Crystal record: Ba2Ag2HfS5 (C2/m)

This crystal was derived from Ba2Cu2HfS5 (C2/m; itself a constructed crystal) by replacing Cu by Ag.

Method
The geometry is from r2SCAN (500 eV cutoff) under symmetry constraints. Values from the hybrid HSE06 and PBEsol follow a separate relaxation.

Computing times, on virtual CPUs of a shared AMD EPYC server
Method | k-points | One run
r2SCAN | 8×8×8 | 3 min on 4 CPUs
PBEsol | 8×8×8 | 3.3 min on 1 CPU
r2SCAN+rVV10 | 8×8×8 | 70 s on 2 CPUs
DD-RSH-CAM+SOC | 5×5×5 | 3.9 min on 16 CPUs
HSE06 | 8×8×8 | 2 min on 16 CPUs
One run is the wall time to compute the 10-atom cell from scratch, at fixed geometry with those k-points, plus any analysis of its bands, orbitals and charges, which differs between methods. One run of DD-RSH-CAM+SOC leaves out the run for its permittivity.

An atom moved by 1.3 Å as the cell relaxed, so its bonds may not be those that it was built with. The cell's proportions changed by 23% as it relaxed. The formation energy's elemental references include the S8 molecule.

Structure
The crystal is monoclinic (C2/m). Its primitive cell in extended XYZ format, in Å:
10
Lattice="0 -3.9771 0 -6.592 1.9885 0.5335 -2.0979 1.9885 -8.9689" pbc="T T T"
S -4.345 0 -4.218
S -7.805 0 -6.048
S -0.885 0 -2.387
S -3.691 0 -8.391
S -4.999 0 -0.044
Ag -6.683 0 -3.26
Ag -2.007 0 -5.175
Ba -3.39 -1.989 -2.064
Ba -5.3 1.989 -6.371
Hf 0 0 0

Stability
At 0 K, PBEsol finds no imaginary vibration at the zone centre.

Properties
Property | r2SCAN | HSE06 | PBEsol
Band gap (eV) | 0.70 | 1.26 | 0.21
Formation energy (eV/atom) | −1.600 | −1.523 | −1.402
Volume per atom (Å³) | 23.96 | 24.15 | 22.88
Bulk modulus (GPa) | 61 | n/a | 67
Shear modulus (GPa) | 28 | n/a | 29
Debye temperature from elasticity (K) | 255 | n/a | 259

In r2SCAN the gap is indirect; the valence edge is mainly S p and Ag d; the conduction edge is mainly Hf d. The hybrid DD-RSH-CAM+SOC in a DFT program disagrees on the band gap, giving 1.59 eV.